Relaxed structures: Fm-3m Al(110) on P21/c Pb2O3(100)

4 cells of Al(110) on 1 of Pb2O3(100), with [1-10] along [010]; the film is strained by +0.6% and −1.7% in the plane and +0.9% along its normal. The learned potential PET-MAD placed the film on the substrate, for up to three pairs of terminations. DFT then relaxed up to 6 Å on each side of the interface, with the rest of the substrate held and the rest of the film rigid, and the same atoms of each slab alone.

The slab of P21/c Pb2O3(100) alone (48 O and 32 Pb atoms), relaxed in r2SCAN+rVV10:
80
Lattice="5.6587 0 0 0 7.8235 0 0 0 40.32" pbc="T T F"
Pb 4.217 3.003 7.127
Pb 4.272 6.915 7.126
O 0.538 3.888 7.241
O 2.291 7.802 7.237
O 5.07 1.151 8.34
O 3.422 5.063 8.34
Pb 1.425 0.432 9.022
Pb 1.407 4.344 9.023
O 2.553 2.39 9.184
O 0.28 6.3 9.19
O 5.294 3.634 10.267
O 3.198 7.547 10.266
Pb 4.268 1.659 10.361
Pb 4.219 5.57 10.361
O 0.564 0.9 10.974
O 2.264 4.809 10.975
O 3.547 2.048 12.303
O 4.94 5.96 12.303
Pb 1.359 2.694 12.432
Pb 1.47 6.606 12.432
Pb 4.188 0.368 13.979
Pb 4.3 4.28 13.979
O 0.718 1.014 14.108
O 2.111 4.926 14.108
O 3.346 2.185 15.352
O 5.142 6.097 15.352
Pb 1.439 1.354 16.064
Pb 1.39 5.266 16.064
O 0.381 3.303 16.22
O 2.448 7.215 16.22
O 5.278 0.712 17.15
O 3.211 4.623 17.15
Pb 4.219 2.66 17.306
Pb 4.269 6.572 17.306
O 2.313 1.829 18.018
O 0.516 5.741 18.018
O 4.94 3 19.262
O 3.547 6.912 19.262
Pb 1.47 3.647 19.391
Pb 1.359 7.558 19.391
Pb 4.3 1.32 20.938
Pb 4.188 5.232 20.938
O 2.111 1.966 21.067
O 0.718 5.878 21.067
O 5.142 3.138 22.311
O 3.346 7.049 22.311
Pb 1.39 2.307 23.023
Pb 1.439 6.218 23.023
O 0.381 0.343 23.179
O 2.448 4.255 23.179
O 3.211 1.664 24.109
O 5.278 5.576 24.109
Pb 4.269 3.613 24.265
Pb 4.219 7.524 24.265
O 0.516 2.781 24.977
O 2.313 6.693 24.977
O 4.94 0.041 26.221
O 3.547 3.953 26.221
Pb 1.47 0.687 26.35
Pb 1.359 4.599 26.35
Pb 4.188 2.272 27.897
Pb 4.3 6.184 27.897
O 0.718 2.919 28.025
O 2.111 6.83 28.025
O 5.075 0.152 29.353
O 3.414 4.064 29.353
Pb 1.449 3.317 29.958
Pb 1.381 7.229 29.958
O 2.451 1.335 30.068
O 0.379 5.246 30.069
O 5.397 2.578 31.156
O 3.093 6.489 31.155
Pb 4.227 0.626 31.302
Pb 4.262 4.537 31.302
O 2.246 3.814 31.972
O 0.585 7.726 31.972
O 3.34 1.093 33.065
O 5.151 5.005 33.065
Pb 1.347 1.967 33.161
Pb 1.485 5.879 33.161

The strained slab of Fm-3m Al(110) alone (36 Al atoms), relaxed in r2SCAN+rVV10:
36
Lattice="5.6587 0 0 0 7.8235 0 0 0 25.6" pbc="T T F"
Al 0.931 0.22 7.151
Al 3.761 0.22 7.151
Al 0.931 4.132 7.151
Al 3.761 4.132 7.151
Al 2.346 2.176 8.452
Al 5.175 2.176 8.452
Al 2.346 6.088 8.452
Al 5.175 6.088 8.452
Al 0.93 0.22 9.921
Al 3.76 0.22 9.921
Al 0.931 4.132 9.921
Al 3.76 4.132 9.921
Al 2.344 2.176 11.326
Al 5.174 2.176 11.326
Al 2.344 6.088 11.326
Al 5.174 6.088 11.326
Al 0.928 0.22 12.792
Al 3.758 0.22 12.792
Al 0.928 4.132 12.792
Al 3.758 4.132 12.792
Al 2.345 2.175 14.235
Al 5.174 2.175 14.235
Al 2.345 6.086 14.235
Al 5.174 6.086 14.235
Al 0.93 0.219 15.62
Al 3.759 0.219 15.62
Al 0.93 4.131 15.62
Al 3.759 4.131 15.62
Al 2.344 2.175 17.09
Al 5.174 2.175 17.09
Al 2.344 6.087 17.09
Al 5.174 6.087 17.09
Al 0.93 0.221 18.429
Al 3.76 0.221 18.429
Al 0.93 4.132 18.429
Al 3.76 4.132 18.429
